Relaxed structures: Rh(111) on Al2O3(100) (β-gallia structure)

The metal film is strained to fit the substrate, and the learned potential PET-MAD placed it. DFT then relaxed the substrate's upper half and the film's two nearest planes, with the rest of the film rigid.

The substrate's slab alone (24 Al and 36 O atoms), relaxed in r2SCAN+rVV10:
60
Lattice="0 5.6114 0 -8.7145 0 0 0 0 29.5985" pbc="T T F"
O -5.81 0.238 5.529
O -2.905 0.238 5.529
O 0 0.238 5.529
O -5.81 2.686 5.5
O -2.905 2.686 5.5
O 0 2.686 5.5
Al -7.262 1.467 5.748
Al -4.357 1.467 5.748
Al -1.452 1.467 5.748
Al -5.81 4.261 6.349
Al -2.905 4.261 6.349
Al 0 4.261 6.349
O -7.262 4.24 7.364
O -4.357 4.24 7.364
O -1.453 4.24 7.364
O -7.262 1.496 7.562
O -4.357 1.496 7.562
O -1.453 1.496 7.562
Al -5.81 1.459 8.522
Al -2.905 1.459 8.522
Al 0 1.459 8.522
Al -7.262 4.338 9.262
Al -4.357 4.338 9.262
Al -1.452 4.338 9.262
O -5.81 5.516 9.298
O -2.905 5.516 9.298
O 0 5.516 9.298
O -5.81 2.982 9.437
O -2.905 2.982 9.437
O 0 2.982 9.437
O -7.262 4.164 11.191
O -4.357 4.164 11.191
O -1.453 4.164 11.191
O -7.262 1.654 11.305
O -4.358 1.654 11.305
O -1.453 1.654 11.305
Al -5.81 2.824 11.384
Al -2.905 2.824 11.384
Al -0.001 2.824 11.384
Al -7.262 0.095 12.082
Al -4.357 0.095 12.082
Al -1.452 0.095 12.082
O -5.809 0.058 13.048
O -2.904 0.058 13.048
O 0 0.058 13.048
O -5.81 2.916 13.268
O -2.905 2.916 13.268
O -0.001 2.916 13.268
Al -7.263 2.897 14.28
Al -4.358 2.897 14.28
Al -1.453 2.897 14.28
Al -5.81 0.082 14.865
Al -2.905 0.082 14.865
Al 0 0.082 14.865
O -7.262 1.308 15.093
O -4.357 1.308 15.093
O -1.452 1.308 15.093
O -7.262 4.475 15.118
O -4.357 4.475 15.118
O -1.452 4.475 15.118

The strained film alone (32 Rh atoms), relaxed in r2SCAN+rVV10:
32
Lattice="0 5.6114 0 -8.7145 0 0 0 0 29.5985" pbc="T T F"
Rh -7.554 0.231 17.394
Rh -3.196 0.231 17.394
Rh -5.375 1.634 17.394
Rh -1.018 1.634 17.394
Rh -7.554 3.037 17.394
Rh -3.196 3.037 17.394
Rh -5.375 4.439 17.394
Rh -1.018 4.439 17.394
Rh -6.025 0.229 19.563
Rh -1.667 0.229 19.563
Rh -8.203 1.632 19.563
Rh -3.846 1.632 19.563
Rh -6.025 3.035 19.563
Rh -1.667 3.035 19.563
Rh -8.203 4.438 19.563
Rh -3.846 4.438 19.563
Rh -4.501 0.23 21.722
Rh -0.144 0.23 21.722
Rh -6.68 1.633 21.722
Rh -2.323 1.633 21.722
Rh -4.501 3.036 21.722
Rh -0.144 3.036 21.722
Rh -6.68 4.438 21.722
Rh -2.323 4.438 21.722
Rh -7.406 0.23 23.909
Rh -3.049 0.23 23.909
Rh -5.227 1.633 23.909
Rh -0.87 1.633 23.909
Rh -7.406 3.036 23.909
Rh -3.049 3.036 23.909
Rh -5.227 4.438 23.909
Rh -0.87 4.438 23.909
